Relaxed surfaces of Nd3Pt8Ga3 (C2/m)

Miller indices refer to the conventional cell with roughly a = 16.1 Å, b = 4.4 Å, c = 9.1 Å, beta = 122.9°. A slab's termination, or an adsorbate's site, needn't be the most stable one. Unless it was free, the lattice is the bulk crystal's, which may come from another functional.

A (20-1) slab (12 Ga, 12 Nd and 32 Pt atoms), relaxed in r2SCAN:
56
Lattice="8.5278 0 0 -2.2483 8.4639 0 0 0 30.2453" pbc="T T F"
Ga 2.142 0.598 7.915
Pt 6.002 8.413 8.436
Pt -0.86 4.31 8.727
Ga 6.962 1.961 8.987
Ga 5.928 6.029 8.98
Pt 0.967 2.386 9.226
Pt -0.196 6.902 9.173
Nd 3.941 3.4 9.527
Nd 2.955 7.515 9.507
Pt 1.474 4.94 10.053
Pt 2.939 0.773 10.347
Pt 5.691 1.509 11.055
Pt 4.651 5.776 11.087
Nd 0.118 0.073 11.347
Nd -1.102 4.193 11.555
Pt 1.68 2.774 11.838
Pt 0.498 6.876 11.8
Pt 4.676 3.512 12.564
Pt 3.76 7.799 12.614
Nd 3.434 0.874 13.386
Nd 2.306 5.19 13.363
Pt 6.407 1.749 13.845
Pt 5.296 5.898 13.876
Ga 0.591 2.418 14.031
Ga -0.612 6.643 13.987
Pt 6.213 8.462 14.479
Pt 7.396 4.223 14.595
Ga 4.923 3.564 15.093
Ga 3.785 7.81 15.152
Pt 1.311 7.151 15.65
Pt 2.495 2.912 15.766
Ga 1.837 0.492 16.214
Ga 0.792 4.731 16.258
Pt 4.549 1.162 16.4
Pt 3.412 5.476 16.37
Nd 7.522 2.036 16.859
Nd 6.402 6.184 16.882
Pt 4.947 3.575 17.631
Pt 4.032 7.862 17.681
Pt 0.749 0.137 18.407
Pt -0.318 4.498 18.445
Nd 1.282 7.181 18.691
Nd 2.31 2.837 18.898
Pt 5.265 1.401 19.19
Pt 4.057 5.598 19.158
Pt -0.511 2.137 19.899
Pt -1.294 6.434 20.192
Nd 5.753 3.859 20.739
Nd 4.767 7.975 20.718
Pt 1.462 0.524 21.019
Pt 0.376 4.472 21.073
Ga 3.994 0.949 21.258
Ga 2.78 5.346 21.265
Pt 1.04 7.064 21.518
Pt 2.705 2.961 21.809
Ga 0.286 2.312 22.331

A (20-1) slab (6 Ga, 6 Nd and 16 Pt atoms), relaxed in r2SCAN with the first 11 atoms held:
28
Lattice="4.3787 0 0 2.1893 8.242 0 0 0 29.6929" pbc="T T F"
Pt 2.189 5.531 12.62
Nd 4.379 3.539 13.333
Pt 4.379 6.637 13.887
Ga 2.189 1.121 14.002
Pt 2.189 8.216 14.57
Ga 2.189 5.668 15.123
Pt 2.189 3.12 15.675
Ga 4.379 1.973 16.243
Pt 4.379 4.699 16.359
Nd 4.379 7.797 16.912
Pt 2.189 5.805 17.625
Ga 4.379 2.41 7.84
Pt 2.189 8.234 8.562
Pt 2.189 1.714 9.03
Ga 4.379 7.3 9.026
Nd 2.189 4.814 9.491
Pt 4.379 2.939 10.282
Pt 4.379 5.926 11.083
Nd 4.379 0.038 11.488
Pt 2.189 2.227 11.777
Pt 4.379 0.834 18.421
Nd 2.189 3.05 18.766
Pt 4.379 5.428 19.18
Pt 2.189 0.31 20.084
Nd 2.189 6.64 20.678
Pt 4.379 1.538 21.012
Ga 4.379 4.065 21.245
Pt 2.189 2.949 21.594

A (112) slab (12 Ga, 12 Nd and 32 Pt atoms), relaxed in r2SCAN:
56
Lattice="8.281 0 0 2.3074 12.3319 0 0 0 24.9519" pbc="T T F"
Ga 2.193 2.38 7.977
Pt 1.546 4.767 8.167
Pt 5.4 5.976 8.313
Pt 2.243 10.553 8.323
Pt 8.066 6.807 8.541
Nd 7.122 3.654 8.631
Nd 2.892 7.704 8.625
Nd 5.205 11.463 8.63
Pt 5.983 8.558 8.723
Ga 8.293 9.466 8.677
Pt 0.434 0.861 8.763
Pt 8.324 12.009 8.991
Pt 4.344 1.863 9.114
Ga 3.85 4.353 9.268
Ga 9.275 5.557 10.459
Pt 7.043 1.564 10.716
Pt 4.263 9.259 10.711
Pt 8.902 8.057 10.867
Pt 6.975 10.083 10.899
Nd 1.779 2.316 11.142
Nd 6.018 6.794 11.089
Ga 4.841 0.446 11.218
Nd 10.115 10.941 11.201
Pt 4.947 3.11 11.514
Pt 7.623 4.074 11.502
Pt 3.227 5.227 11.599
Pt 4.892 11.741 11.565
Ga 2.857 7.686 11.942
Ga 7.917 8.944 13.009
Pt 0.844 0.224 13.449
Pt 3.52 1.188 13.438
Pt 5.882 4.889 13.387
Pt 7.547 11.404 13.352
Ga 3.626 3.853 13.734
Nd 6.687 1.982 13.81
Nd 8.94 5.689 13.751
Nd 4.756 9.836 13.863
Pt 3.799 6.547 14.053
Pt 1.872 8.573 14.085
Pt 1.424 2.735 14.236
Pt 6.511 7.371 14.241
Ga 9.779 11.073 14.493
Ga 6.924 12.277 15.684
Pt 4.122 2.435 15.837
Pt 2.45 4.621 15.961
Pt 8.032 3.437 16.189
Pt 4.791 8.073 16.229
Nd 1.344 0.645 16.321
Nd 5.569 5.167 16.322
Ga 2.481 7.165 16.275
Nd 7.881 8.927 16.327
Pt 2.708 9.823 16.411
Pt 8.531 6.077 16.629
Pt 5.373 10.655 16.639
Pt 9.228 11.863 16.785
Ga 6.273 1.918 16.975

A (100) slab (6 Ga, 6 Nd and 16 Pt atoms), relaxed in r2SCAN:
28
Lattice="4.3787 0 0 0 8.9838 0 0 0 27.8145" pbc="T T F"
Nd 0 0.379 7.952
Ga 0 6.126 8.201
Pt 0 3.743 8.589
Pt 2.189 7.323 8.683
Pt 2.189 2.116 8.876
Nd 2.189 4.66 10.443
Pt 0 7.667 10.418
Ga 2.189 0.23 10.51
Pt 0 1.772 10.628
Pt 2.189 7.185 11.996
Pt 2.189 2.121 12.309
Pt 0 5.68 12.477
Ga 0 3.247 12.918
Nd 0 8.908 13.315
Nd 2.189 5.261 14.5
Ga 2.189 1.937 14.897
Pt 2.189 8.488 15.337
Pt 0 3.064 15.506
Pt 0 6.983 15.818
Pt 2.189 3.412 17.186
Ga 0 4.955 17.304
Nd 0 0.524 17.372
Pt 2.189 6.501 17.397
Pt 0 3.068 18.939
Pt 0 6.845 19.132
Pt 2.189 1.442 19.226
Ga 2.189 8.043 19.613
Nd 2.189 4.805 19.862

A (001) slab (12 Ga, 12 Nd and 32 Pt atoms), relaxed in r2SCAN:
56
Lattice="8.281 0 0 2.3153 8.4458 0 0 0 30.7165" pbc="T T F"
Ga 6.012 0.633 8.052
Pt 2.385 8.438 8.612
Pt 9.152 4.319 8.821
Nd 5.351 7.661 9.146
Nd 4.165 3.368 9.16
Pt 7.312 2.429 9.345
Pt 8.551 6.874 9.388
Pt 1.716 1.859 9.601
Pt 2.903 5.98 9.577
Pt 6.757 4.978 10.095
Pt 5.319 0.825 10.531
Ga 4.52 5.58 11.416
Nd 10.539 8.419 11.476
Ga 3.089 1.41 11.578
Ga 6.235 2.956 11.598
Nd 1.181 4.295 11.6
Ga 7.267 6.991 11.634
Pt 3.983 3.484 12.728
Pt 5.028 7.653 12.753
Pt 7.762 2.411 13.429
Pt 8.86 6.654 13.479
Pt 2.189 1.698 13.992
Pt 3.294 5.867 13.957
Nd 5.292 0.862 14.079
Nd 6.405 5.016 14.158
Pt 2.399 8.431 14.436
Pt 1.153 4.207 14.578
Ga 3.462 3.594 15.341
Ga 4.634 7.807 15.376
Pt 6.943 7.195 16.139
Pt 5.697 2.971 16.281
Nd 8.77 2.094 16.637
Nd 9.972 6.385 16.558
Pt 3.592 1.258 16.724
Pt 4.801 5.534 16.759
Pt 7.517 4.747 17.237
Pt 6.299 0.544 17.287
Pt 3.068 3.749 17.963
Pt 4.113 7.918 17.988
Ga 7.826 0 19.118
Ga 2.691 1.545 19.139
Ga 9.11 4.41 19.082
Nd 6.914 7.107 19.117
Nd 5.838 2.982 19.241
Ga 3.576 5.822 19.301
Pt 8.742 2.131 20.185
Pt 9.619 6.423 20.622
Pt 4.064 1.096 21.116
Pt 5.193 5.421 21.139
Pt 7.826 4.527 21.328
Pt 6.749 0.527 21.372
Nd 2.744 3.74 21.57
Nd 3.931 8.034 21.557
Pt 7.225 7.083 21.896
Pt 5.711 2.964 22.104
Ga 8.05 2.323 22.664

A (40-1) slab (18 Ga, 18 Nd and 48 Pt atoms), relaxed in r2SCAN:
84
Lattice="8.7574 0 0 2.1893 15.2806 0 0 0 27.4337" pbc="T T F"
Pt 4.366 2.778 8.122
Pt 8.758 3.067 8.202
Nd 10.915 15.17 8.18
Nd 2.295 4.848 8.544
Nd 6.449 4.813 8.517
Pt 2.122 1.595 8.982
Pt 6.619 1.619 9.029
Ga 8.733 7.508 9.047
Pt 2.179 8.59 8.996
Ga 4.399 7.567 9.096
Pt 6.579 8.682 9.188
Ga 6.535 11.257 9.547
Pt 4.322 12.534 9.462
Pt 8.761 12.469 9.47
Ga 2.162 11.135 9.601
Pt 8.751 5.37 10.296
Pt 4.309 9.867 10.317
Pt 8.827 9.763 10.406
Pt 4.378 5.498 10.454
Pt 6.561 13.776 10.508
Ga 4.379 14.959 10.507
Pt 2.156 13.71 10.618
Ga 8.724 14.986 10.559
Nd 4.35 2.179 11.009
Nd 8.777 2.217 11.074
Pt 6.553 4.276 11.464
Pt 2.192 4.395 11.54
Nd 2.085 7.392 11.646
Nd 6.669 7.187 11.741
Pt 6.556 10.124 11.865
Pt 2.202 10.398 12.101
Nd 4.528 12.243 12.427
Nd 8.597 12.268 12.388
Pt 2.187 0.689 12.883
Pt 4.375 8.891 12.919
Pt 6.571 0.714 12.952
Ga 2.175 14.697 12.997
Ga 6.579 14.736 12.978
Pt 8.731 4.681 13.111
Pt 4.399 4.59 13.154
Pt 8.747 9.098 13.152
Ga 2.168 3.175 13.711
Ga 6.589 3.21 13.723
Pt 8.784 1.705 14.323
Pt 4.358 1.796 14.28
Pt 2.199 12.568 14.281
Ga 8.772 6.969 14.436
Pt 2.186 5.672 14.482
Ga 4.368 6.93 14.455
Pt 6.572 12.775 14.514
Pt 6.57 5.697 14.55
Nd 2.349 9.398 15.045
Nd 6.418 9.423 15.007
Pt 8.744 11.269 15.332
Pt 4.391 11.543 15.568
Nd 4.278 14.479 15.693
Nd 8.862 14.274 15.787
Pt 6.565 1.991 15.893
Pt 2.204 2.11 15.97
Nd 4.408 4.206 16.425
Nd 8.738 4.169 16.359
Pt 8.79 7.956 16.816
Ga 2.223 6.681 16.875
Ga 6.567 6.707 16.927
Pt 4.386 7.891 16.926
Pt 4.38 0.888 16.98
Pt 2.119 11.903 17.028
Pt 8.763 1.016 17.138
Pt 6.638 11.8 17.117
Ga 8.785 10.532 17.833
Ga 4.412 10.41 17.887
Pt 6.624 9.132 17.972
Pt 2.186 9.198 17.964
Pt 4.368 12.984 18.246
Ga 6.548 14.099 18.337
Pt 2.138 4.767 18.404
Pt 8.768 13.077 18.438
Ga 2.213 14.159 18.387
Pt 6.635 4.791 18.452
Nd 6.462 1.538 18.889
Nd 2.309 1.573 18.917
Pt 8.757 3.319 19.232
Pt 4.392 3.608 19.312
Nd 8.789 6.496 19.254
